Relaxed structures from a DFT study of an extra N atom in amorphous Ta2N

They can include metastable forms, forms that only their symmetry keeps from distorting, and reference structures, such as a clean host or a free molecule. Many lattices were held, and may come from another functional. Learned potentials proposed many of the starting structures, and made any amorphous part.

A cell of the glass with one added N atom (37 N and 72 Ta atoms), relaxed in r2SCAN:
109
Lattice="11.782 -0.0307 0.1631 -0.0304 11.4613 0.0412 0.1618 0.0413 11.2557" pbc="T T T"
N 3.675 1.333 0.057
Ta 4.815 3.208 0.226
Ta 1.916 2.373 0.323
Ta 5.489 0.292 0.422
Ta 10.681 2.256 0.359
Ta 1.942 7.013 0.418
Ta 3.438 9.427 0.54
Ta 0.325 4.619 0.706
Ta 6.366 8.99 0.801
Ta 9.29 9.432 0.912
N 6.209 6.645 0.975
Ta 7.549 2.472 1.052
Ta 10.876 7.227 1.396
Ta 0.671 11.277 1.549
N 5.554 1.965 1.74
Ta 3.039 4.747 1.747
Ta 9.414 4.677 1.932
Ta 9.146 0.511 2.21
Ta 3.393 0.849 2.235
Ta 4.443 7.282 2.201
N 6.288 10.561 2.17
N 11.054 1.34 2.279
N 2.829 2.797 2.341
Ta 7.782 7.028 2.29
N 2.492 10.417 2.368
N 2.483 6.594 2.545
N 9.55 8.253 2.648
Ta 5.757 5.02 2.736
Ta 1.738 8.539 2.763
Ta 0.834 2.72 2.885
N 11.181 4.12 2.863
Ta 0.583 5.848 3.221
Ta 6.181 0.874 3.346
Ta 4.598 9.868 3.283
Ta 7.74 9.754 3.476
Ta 10.936 9.457 3.604
N 8.769 5.19 3.811
Ta 7.575 3.413 4.104
N 9.458 10.846 4.086
Ta 11.106 0.773 4.295
Ta 3.576 3.2 4.257
N 5.582 3.344 4.338
Ta 9.917 6.919 4.343
N 7.877 7.714 4.408
Ta 1.604 10.658 4.366
Ta 3.139 6.213 4.511
Ta 5.811 7.654 4.62
Ta 10.248 3.917 4.83
Ta 3.938 0.561 5.049
Ta 8.475 0.921 5.158
N 11.801 2.503 5.219
N 11.402 5.783 5.343
N 10.453 8.584 5.498
Ta 7.844 5.812 5.61
Ta 1.103 4.349 5.742
Ta 0.647 7.757 5.778
N 3.231 4.511 5.919
Ta 5.342 4.908 5.892
Ta 3.431 8.985 5.942
N 4.414 7.004 6.022
Ta 6.2 10.441 6.025
Ta 1.437 1.28 6.162
Ta 5.92 1.944 6.191
N 2.513 10.928 6.323
Ta 8.43 8.455 6.427
N 8.315 10.553 6.446
Ta 10.484 10.476 6.488
Ta 8.093 3.395 6.971
Ta 10.753 2.248 7.194
Ta 10.501 5.583 7.311
N 1.278 2.945 7.351
Ta 3.071 6.099 7.43
N 2.012 8.103 7.425
N 11.796 0.302 7.521
Ta 3.394 3.045 7.616
Ta 5.765 7.614 7.571
Ta 4.037 0.026 7.719
N 4.802 9.488 7.66
N 6.158 0.336 7.842
Ta 1.237 10.132 7.798
Ta 8.277 0.556 7.88
N 7.645 8.217 8.315
Ta 8.045 6.148 8.49
Ta 5.518 4.878 8.718
Ta 0.483 4.132 8.835
Ta 0.694 7.195 8.848
N 7.363 4.044 9.011
Ta 3.292 8.71 9.146
Ta 6.123 2.046 9.163
N 11.07 2.437 9.348
Ta 9.455 8.827 9.25
N 4.378 3.309 9.431
Ta 11.266 0.354 9.481
Ta 9.034 2.862 9.501
Ta 6.155 10.264 9.479
Ta 2.882 4.844 10.003
Ta 2.686 11.455 10.168
N 0.897 5.727 10.284
Ta 10.074 5.828 10.302
N 5.179 8.626 10.304
N 10.829 7.704 10.449
Ta 8.536 0.218 10.62
N 7.948 9.574 10.616
N 10.39 10.338 10.579
Ta 4.874 6.646 10.736
Ta 0.512 9.279 10.717
N 0.74 0.988 10.906
Ta 7.291 4.99 11.062
N 9.195 3.919 11.319

A cell of the glass with one added N atom (37 N and 72 Ta atoms), relaxed in r2SCAN:
109
Lattice="11.5272 -0.1312 -0.1711 -0.134 11.6302 0.1434 -0.1839 0.1497 11.1985" pbc="T T T"
N 4.206 1.998 0.096
N 0.557 0.246 0.208
Ta 10.582 3.996 0.161
Ta 1.834 1.972 0.298
Ta 11.156 6.868 0.302
Ta 6.905 7.657 0.331
N 8.518 3.66 0.54
Ta 4.426 6.33 0.559
N 5.142 4.398 0.725
N 9.032 7.497 0.839
Ta 2.228 8.372 0.773
Ta 1.833 4.96 0.909
Ta 5.802 0.987 1.042
Ta 4.765 9.912 1.029
Ta 10.635 1.224 1.148
N 0.174 8.826 1.241
N 2.742 10.344 1.572
Ta 8.749 5.581 1.686
Ta 3.821 3.22 1.815
N 4.052 7.938 1.884
Ta 8.369 11.336 1.927
Ta 0.675 10.716 2.052
Ta 8.151 2.548 2.321
N 10.418 3.172 2.321
Ta 8.411 8.58 2.615
Ta 5.981 4.806 2.687
Ta 3.156 0.392 2.815
N 7.036 0.859 2.825
N 2.239 4.281 2.874
Ta 0.886 2.617 3.029
Ta 3.272 6.175 2.989
Ta 0.193 5.234 3.155
Ta 5.867 7.729 3.19
Ta 0.568 7.945 3.182
Ta 3.244 9.131 3.426
Ta 6.115 10.566 3.378
N 7.981 4.478 3.466
N 11.206 9.847 3.459
Ta 5.431 1.925 3.675
Ta 10.529 0.17 4.011
N 8.531 10.499 4.039
Ta 9.709 3.48 4.416
Ta 8.141 6.387 4.454
N 3.745 1.422 4.74
Ta 3.141 3.693 4.662
N 11.331 1.987 4.794
Ta 10.034 8.981 4.891
Ta 7.708 0.792 5.016
Ta 1.228 10.115 5.065
Ta 2.056 6.533 5.203
Ta 6.796 3.681 5.279
Ta 4.938 5.86 5.301
N 6.25 7.516 5.349
N 0.499 8.102 5.343
Ta 4.272 11.012 5.281
Ta 1.739 1.229 5.399
Ta 10.753 6.249 5.562
Ta 7.293 9.307 5.698
N 3.023 9.329 5.803
N 8.447 2.639 6.054
N 4.716 3.982 6.156
Ta 0.413 3.935 6.257
N 2.272 2.971 6.508
Ta 4.662 1.818 6.611
N 9.28 9.77 6.598
Ta 10.158 1.639 6.697
Ta 4.607 8.353 6.698
N 1.066 5.977 6.946
Ta 7.183 6.527 7.062
Ta 11.222 10.656 7.108
Ta 8.978 4.483 7.341
Ta 1.58 8.171 7.303
Ta 2.823 4.736 7.475
Ta 9.433 7.979 7.615
Ta 2.697 10.869 7.619
Ta 5.781 11.024 7.583
Ta 7.338 1.835 7.808
Ta 5.763 4.055 8.043
Ta 8.581 10.933 8.083
N 0.078 2.441 8.162
N 3.372 7.426 8.226
Ta 2.123 1.798 8.299
Ta 11.235 5.999 8.393
N 4.011 2.795 8.458
N 9.146 1.374 8.711
Ta 6.854 8.781 8.825
N 7.125 5.332 8.892
N 1.103 11.439 8.874
Ta 5.096 6.488 9.038
N 9.831 4.528 9.241
N 10.314 10.389 9.24
Ta 11.015 0.783 9.387
Ta 4.662 1.073 9.541
Ta 0.709 3.83 9.521
Ta 3.886 9.131 9.511
Ta 0.485 9.213 9.501
N 6.628 2.786 9.587
N 10.31 7.705 9.618
Ta 8.509 6.516 9.815
Ta 2.215 6.637 9.816
Ta 3.63 3.984 10.205
N 0.398 5.652 10.55
Ta 6.714 11.051 10.468
Ta 8.248 1.949 10.605
N 5.67 9.302 10.636
Ta 2.214 11.232 10.697
Ta 9.169 9.46 10.764
Ta 6.623 4.549 10.86
N 8.78 11.548 11.16

A cell of the glass with one added N atom (37 N and 72 Ta atoms), relaxed in r2SCAN:
109
Lattice="11.5952 0.0112 0.1437 0.0127 11.5735 0.2392 0.1393 0.2396 11.2834" pbc="T T T"
Ta 4.696 2.832 0.251
N 1.534 6.417 0.325
Ta 6.439 5.41 0.439
Ta 11.174 7.314 0.473
Ta 3.681 10.262 0.547
Ta 0.8 10.294 0.607
Ta 6.407 9.928 0.784
N 6.481 1.744 0.884
Ta 3.475 5.594 0.888
Ta 9.445 9.807 1
N 9.309 7.615 1.242
Ta 2.356 1.249 1.416
Ta 1.025 4.011 1.416
N 10.764 5.11 1.524
N 5.088 4.394 1.67
Ta 8.012 0.563 1.903
Ta 1.865 7.702 1.921
Ta 8.637 5.379 1.993
Ta 7.425 7.825 1.975
Ta 4.957 0.685 2.192
Ta 10.001 2.988 2.232
Ta 4.511 8.001 2.344
Ta 6.752 3.107 2.525
N 7.935 9.948 2.538
Ta 11.381 0.434 2.761
Ta 3.731 3.331 2.96
Ta 11.544 9.104 3.171
Ta 2.73 10.328 3.189
Ta 5.787 5.636 3.319
N 8.285 2.102 3.449
Ta 10.995 5.918 3.487
Ta 6.105 9.988 3.65
N 6.412 7.651 3.729
Ta 2.131 5.478 3.839
N 0.898 7.317 3.889
N 9.924 7.964 3.913
N 5.414 3.815 4.249
N 4.248 9.053 4.232
Ta 0.41 3.089 4.348
Ta 9.126 9.908 4.274
Ta 2.527 1.182 4.388
N 2.539 3.392 4.636
Ta 8.664 3.949 4.553
Ta 9.516 1.142 4.714
Ta 8.322 6.853 4.667
N 0.424 5.079 5.033
Ta 2.372 8.219 5.03
Ta 0.422 10.806 5.242
N 2.467 10.562 5.361
Ta 5.375 7.709 5.489
Ta 5.472 2.353 5.599
N 10.282 2.796 5.741
Ta 4.222 5.117 5.695
Ta 11.019 7.94 5.737
N 8.417 11.268 5.832
Ta 4.478 10.848 5.863
N 3.788 1.267 6.016
N 7.318 2.866 6.426
Ta 10.338 5.242 6.424
Ta 7.096 9.754 6.465
Ta 6.936 5.162 6.634
Ta 2.625 3.066 6.691
Ta 1.531 5.785 6.788
Ta 11.577 1.444 7.019
N 5.101 9.11 7.096
N 5.221 6.348 7.201
Ta 7.363 0.636 7.332
Ta 9.868 10.572 7.274
Ta 8.789 7.771 7.39
Ta 1.152 9.021 7.462
Ta 9.139 3.045 7.635
N 9.524 0.989 7.723
N 0.382 10.994 7.702
Ta 3.576 7.64 7.816
N 10.7 8.581 7.787
Ta 4.19 1.116 8.041
N 1.88 1.744 8.136
Ta 6.288 2.997 8.433
Ta 6.418 7.728 8.395
Ta 0.386 3.641 8.463
N 1.539 7.145 8.452
N 10.132 4.699 8.598
N 2.828 9.526 8.558
Ta 11.029 6.692 8.752
Ta 4.824 10.168 8.948
Ta 8.139 5.283 9.049
Ta 4.986 5.401 9.172
Ta 1.917 11.336 9.169
Ta 7.823 10.001 9.453
N 4.697 2.085 9.734
Ta 10.806 9.577 9.741
Ta 9.29 0.838 9.785
Ta 1.944 5.568 9.839
Ta 2.577 2.62 9.985
N 3.666 6.937 9.954
N 6.446 4.223 10.176
Ta 6.281 0.793 10.295
Ta 2.29 8.502 10.33
N 3.575 4.438 10.467
N 0.807 3.693 10.6
Ta 8.635 7.581 10.571
N 1.884 0.764 10.784
Ta 10.546 4.769 10.819
Ta 5.35 7.935 10.808
N 10.86 11.318 10.947
Ta 8.125 3.139 11.118
N 8.57 5.373 11.121
N 8.106 11.314 11.299
Ta 11.438 1.756 11.371

A cell of the glass after its guest was taken out (36 N and 72 Ta atoms), relaxed in r2SCAN:
108
Lattice="11.5952 0.0112 0.1437 0.0127 11.5735 0.2392 0.1393 0.2396 11.2834" pbc="T T T"
Ta 4.691 2.838 0.278
N 1.641 6.503 0.327
Ta 6.437 5.419 0.479
Ta 11.233 7.294 0.495
Ta 3.723 10.2 0.504
Ta 0.822 10.283 0.57
N 6.481 1.729 0.847
Ta 6.412 9.889 0.763
Ta 9.457 9.782 0.97
Ta 3.389 5.431 1.139
N 9.347 7.585 1.242
Ta 2.454 1.16 1.309
Ta 1.013 3.712 1.443
N 10.839 5.071 1.53
N 5.149 4.364 1.747
Ta 8.009 0.549 1.873
Ta 1.95 7.728 1.914
Ta 8.663 5.396 1.99
Ta 7.469 7.825 1.981
Ta 4.993 0.676 2.189
Ta 9.995 2.978 2.287
Ta 4.588 7.927 2.321
Ta 6.803 3.095 2.459
N 7.98 9.955 2.54
Ta 11.455 0.489 2.781
Ta 11.556 9.098 3.131
Ta 2.792 10.323 3.146
Ta 3.88 3.339 3.161
Ta 5.93 5.627 3.392
N 8.254 2.089 3.47
Ta 10.975 5.91 3.462
Ta 6.129 9.978 3.611
N 6.445 7.692 3.734
N 0.966 7.315 3.797
Ta 2.121 5.388 3.898
N 9.939 7.928 3.89
N 4.263 9.042 4.188
Ta 2.43 1.19 4.286
N 2.163 3.25 4.311
N 5.66 3.841 4.307
Ta 9.171 9.895 4.288
Ta 0.128 3.214 4.526
Ta 8.596 3.958 4.566
Ta 9.493 1.141 4.704
Ta 8.32 6.928 4.738
Ta 2.377 8.263 5.019
N 0.325 5.25 5.115
N 2.486 10.554 5.299
Ta 0.44 10.745 5.26
Ta 5.354 7.728 5.45
Ta 5.422 2.365 5.606
Ta 11.111 7.849 5.645
Ta 4.193 5.223 5.797
Ta 4.48 10.858 5.841
N 8.392 11.293 5.812
N 10.12 2.822 5.875
N 3.721 1.233 5.96
Ta 7.109 9.778 6.429
N 7.267 2.883 6.498
Ta 2.557 3.048 6.464
Ta 10.199 5.285 6.491
Ta 6.919 5.158 6.668
Ta 1.537 5.782 6.793
N 5.096 9.145 7.048
Ta 11.518 1.44 7.062
N 5.237 6.398 7.232
Ta 7.304 0.665 7.346
Ta 9.823 10.666 7.283
Ta 9.071 7.956 7.527
Ta 0.991 8.921 7.529
Ta 9.061 3.043 7.741
N 0.303 10.935 7.712
N 9.454 1.022 7.78
Ta 3.595 7.695 7.8
Ta 4.126 1.135 7.998
N 1.865 1.815 8.056
Ta 6.507 7.774 8.243
Ta 0.43 3.641 8.449
Ta 6.231 3.03 8.463
N 1.552 7.111 8.487
N 2.762 9.535 8.474
N 10.149 4.67 8.635
Ta 11.076 6.652 8.828
Ta 4.807 10.181 8.908
Ta 8.161 5.332 9.065
Ta 1.888 11.334 9.105
Ta 5.019 5.465 9.228
Ta 7.818 10.012 9.428
N 4.673 2.123 9.706
Ta 10.808 9.541 9.701
Ta 9.293 0.771 9.814
N 3.689 6.982 9.819
Ta 1.963 5.588 9.899
Ta 2.582 2.655 9.959
N 6.446 4.256 10.191
Ta 6.225 0.786 10.271
Ta 2.316 8.507 10.291
N 3.577 4.467 10.543
N 0.8 3.682 10.626
Ta 8.703 7.603 10.553
N 1.852 0.781 10.704
Ta 5.386 7.909 10.731
Ta 10.554 4.74 10.863
N 10.86 11.292 10.976
Ta 8.122 3.14 11.097
N 8.57 5.362 11.141
N 8.075 11.304 11.299
Ta 11.453 1.72 11.374
